Ti3MoPd2 (P-3m1)

Ti3MoPd2 was built from Ti3MoRh2 (P-3m1; itself a constructed crystal) by replacing Rh by Pd.

How was it computed?
We optimised the atoms and lattice with plane-wave PBEsol in GPAW, keeping the symmetry. For comparison we relaxed it with the machine-learned potential MACE-MPA-0.

Computing times, on virtual CPUs of a shared Intel Xeon server
Method | k-points | One run
PBEsol (GPAW) | 9×9×3 | 3.9 min on 8 CPUs
r2SCAN (VASP) | 9×9×3 | not given
MACE-MPA-0 | n/a | under 1 s on 1 CPU
One run is the wall time to compute the 12-atom cell from scratch, at fixed geometry with those k-points, plus any analysis of its bands, orbitals and charges, which differs between methods.

The density of states is a broadened average over interpolated bands, and can be 20% or more from the value at the Fermi level itself.

Where are the atoms?
The crystal is trigonal (P-3m1). Its primitive cell in fractional coordinates:
a, b, c = 4.42, 4.42, 10.751 Å; α, β, γ = 90°, 90°, 120°
Ti 0 0 0.2458
Ti 0 0 0.7542
Ti 0.3333 0.6667 0.0838
Ti 0.6667 0.3333 0.9162
Ti 0.3333 0.6667 0.5905
Ti 0.6667 0.3333 0.4095
Mo 0.3333 0.6667 0.8309
Mo 0.6667 0.3333 0.1691
Pd 0 0 0
Pd 0 0 0.5
Pd 0.3333 0.6667 0.3356
Pd 0.6667 0.3333 0.6644

What does the calculation predict?
Formation energy (eV/atom): PBEsol gives −0.439, MACE-MPA-0 gives −0.433
Volume per atom (Å³): PBEsol gives 15.16, MACE-MPA-0 gives 15.73
Bulk modulus (GPa): MACE-MPA-0 gives 165
Density of states within 0.4 eV of E_F (states/eV per atom): PBEsol gives 0.99

It has no band gap in PBEsol, and the states at the Fermi level are mainly Ti d and Pd d.

What is known of its stability?
At 0 K, MACE-MPA-0 finds no imaginary vibration in a supercell of 48 atoms.